Relaxed crystal structures

Ba2Mg2GeN4 (Ibam), relaxed in r2SCAN:
{"group": "Ibam", "cell": {"a": 5.32, "b": 9.067, "c": 11.692}, "sites": [["Ba", "8j", 0.7666, 0.1236, 0], ["Mg", "8g", 0, 0.2993, 0.25], ["Ge", "4a", 0, 0, 0.25], ["N", "16k", 0.1911, 0.1278, 0.1542]]}

Ba2Mg2SnN4 (Ibam), relaxed in r2SCAN:
{"group": "Ibam", "cell": {"a": 5.317, "b": 9.51, "c": 11.997}, "sites": [["Ba", "8j", 0.7616, 0.1274, 0], ["Mg", "8g", 0, 0.2954, 0.25], ["Sn", "4a", 0, 0, 0.25], ["N", "16k", 0.2027, 0.1391, 0.1484]]}

K2BaMgAs2 (Pmc21), relaxed in r2SCAN:
{"group": "Pmc2_1", "cell": {"a": 4.805, "b": 9.375, "c": 8.161}, "sites": [["K", "2a", 0, 0.4225, 0.73], ["K", "2b", 0.5, 0.3394, 0.0553], ["Ba", "2b", 0.5, 0.0588, 0.7155], ["Mg", "2a", 0, 0.1792, 0.3669], ["As", "2b", 0.5, 0.314, 0.4456], ["As", "2a", 0, 0.1049, 0.013]]}

Ba2MgCdTe4 (Pmc21), relaxed in r2SCAN:
{"group": "Pmc2_1", "cell": {"a": 4.632, "b": 15.598, "c": 8.288}, "sites": [["Ba", "2b", 0.5, 0.1106, 0.712], ["Ba", "2a", 0, 0.3893, 0.3909], ["Cd", "2a", 0, 0.1305, 0.2401], ["Mg", "2b", 0.5, 0.3791, 0.8397], ["Te", "2a", 0, 0.0157, -0.0164], ["Te", "2b", 0.5, 0.2206, 0.3289], ["Te", "2b", 0.5, 0.4832, 0.1143], ["Te", "2a", 0, 0.2842, 0.7854]]}

BaMgCdAs2 (P3m1), relaxed in r2SCAN:
{"group": "P3m1", "cell": {"a": 4.515, "c": 7.739}, "sites": [["Ba", "1a", 0, 0, 0], ["Mg", "1b", "1/3", "2/3", 0.6196], ["Cd", "1c", "2/3", "1/3", 0.3718], ["As", "1b", "1/3", "2/3", 0.2651], ["As", "1c", "2/3", "1/3", 0.7279]]}

Ba2Mg2SiAs4 (Ibam), relaxed in r2SCAN:
{"group": "Ibam", "cell": {"a": 6.181, "b": 11.363, "c": 13.691}, "sites": [["Ba", "8j", 0.7483, 0.1227, 0], ["Mg", "8g", 0, 0.2775, 0.25], ["Si", "4a", 0, 0, 0.25], ["As", "16k", 0.2086, 0.1191, 0.1408]]}

Ba3Mg4Cd2As6 (P31m), relaxed in r2SCAN:
{"group": "P31m", "cell": {"a": 7.799, "c": 7.749}, "sites": [["Ba", "3c", 0.6648, 0, 0], ["Mg", "3c", 0.3348, 0, 0.6209], ["Mg", "1a", 0, 0, 0.3798], ["Cd", "2b", "1/3", "2/3", 0.3706], ["As", "3c", 0.327, 0, 0.2691], ["As", "1a", 0, 0, 0.725], ["As", "2b", "1/3", "2/3", 0.7289]]}
